Relaxed crystal structures

Zr8Fe4B (Fd-3m), relaxed in PBEsol:
{"group": "Fd-3m", "origin": 2, "cell": {"a": 12.086}, "sites": [["Zr", "48f", 0.3159, 0.125, 0.125], ["Zr", "16d", 0.5, 0.5, 0.5], ["Fe", "32e", 0.2909, 0.2909, 0.2909], ["B", "8a", 0.125, 0.125, 0.125]]}

Hf8Fe4B (Fd-3m), relaxed in r2SCAN:
{"group": "Fd-3m", "origin": 2, "cell": {"a": 12.23}, "sites": [["Hf", "48f", 0.3168, 0.125, 0.125], ["Hf", "16d", 0.5, 0.5, 0.5], ["Fe", "32e", 0.2909, 0.2909, 0.2909], ["B", "8a", 0.125, 0.125, 0.125]]}

Fe4CuAl8 (I4/mmm), relaxed in r2SCAN:
{"group": "I4/mmm", "cell": {"a": 2.976, "c": 36.774}, "sites": [["Cu", "2a", 0, 0, 0], ["Fe", "4e", 0, 0, 0.0774], ["Fe", "4e", 0, 0, 0.3077], ["Al", "4e", 0, 0, 0.4597], ["Al", "4e", 0, 0, 0.3884], ["Al", "4e", 0, 0, 0.1568], ["Al", "4e", 0, 0, 0.2276]]}

MgFe4Al8 (I4/mmm), relaxed in r2SCAN:
{"group": "I4/mmm", "cell": {"a": 2.997, "c": 38.618}, "sites": [["Mg", "2a", 0, 0, 0], ["Fe", "4e", 0, 0, 0.0858], ["Fe", "4e", 0, 0, 0.3047], ["Al", "4e", 0, 0, 0.4485], ["Al", "4e", 0, 0, 0.3807], ["Al", "4e", 0, 0, 0.1617], ["Al", "4e", 0, 0, 0.2289]]}

Fe4IrAl8 (I4/mmm), relaxed in r2SCAN:
{"group": "I4/mmm", "cell": {"a": 2.964, "c": 37.151}, "sites": [["Ir", "2a", 0, 0, 0], ["Fe", "4e", 0, 0, 0.0796], ["Fe", "4e", 0, 0, 0.3073], ["Al", "4e", 0, 0, 0.4585], ["Al", "4e", 0, 0, 0.3877], ["Al", "4e", 0, 0, 0.1574], ["Al", "4e", 0, 0, 0.2276]]}

Fe4NiAl8 (I4/mmm), relaxed in r2SCAN:
{"group": "I4/mmm", "cell": {"a": 2.952, "c": 36.713}, "sites": [["Ni", "2a", 0, 0, 0], ["Fe", "4e", 0, 0, 0.0763], ["Fe", "4e", 0, 0, 0.3082], ["Al", "4e", 0, 0, 0.4614], ["Al", "4e", 0, 0, 0.3898], ["Al", "4e", 0, 0, 0.1561], ["Al", "4e", 0, 0, 0.2272]]}

Fe4AlSi8 (P4/mmm), relaxed in r2SCAN:
{"group": "P4/mmm", "cell": {"a": 8.052, "c": 5.144}, "sites": [["Fe", "4l", 0.3324, 0, 0], ["Fe", "4j", 0.3253, 0.3253, 0], ["Si", "8r", 0.1612, 0.1612, 0.2679], ["Si", "8t", 0.1673, 0.5, 0.2694], ["Al", "2h", 0.5, 0.5, 0.2643]]}

Fe4NiAl8 (I-42m), relaxed in r2SCAN:
{"group": "I-42m", "cell": {"a": 8.737, "c": 8.902}, "sites": [["Ni", "4e", 0, 0, 0.3516], ["Fe", "8f", 0.3583, 0, 0], ["Fe", "8i", 0.8262, 0.8262, 0.8378], ["Al", "8i", 0.1047, 0.1047, 0.1065], ["Al", "8i", 0.317, 0.317, 0.04], ["Al", "16j", 0.3087, 0.0387, 0.3094]]}

Fe4NiAl8 (R-3m), relaxed in r2SCAN:
{"group": "R-3m", "cell": {"a": 4.102, "c": 39.724}, "sites": [["Ni", "3a", 0, 0, 0], ["Fe", "6c", 0, 0, 0.1182], ["Fe", "6c", 0, 0, 0.2427], ["Al", "6c", 0, 0, 0.0582], ["Al", "6c", 0, 0, 0.1824], ["Al", "6c", 0, 0, 0.3128], ["Al", "6c", 0, 0, 0.4408]]}

Fe4NiAl8 (I4mm), relaxed in r2SCAN:
{"group": "I4mm", "cell": {"a": 2.961, "c": 36.77}, "sites": [["Fe", "2a", 0, 0, 0], ["Al", "2a", 0, 0, 0.5353], ["Al", "2a", 0, 0, 0.0809], ["Fe", "2a", 0, 0, 0.6149], ["Al", "2a", 0, 0, 0.1523], ["Ni", "2a", 0, 0, 0.6926], ["Al", "2a", 0, 0, 0.2271], ["Al", "2a", 0, 0, 0.7736], ["Fe", "2a", 0, 0, 0.306], ["Al", "2a", 0, 0, 0.8458], ["Fe", "2a", 0, 0, 0.3846], ["Al", "2a", 0, 0, 0.9184], ["Al", "2a", 0, 0, 0.4644]]}
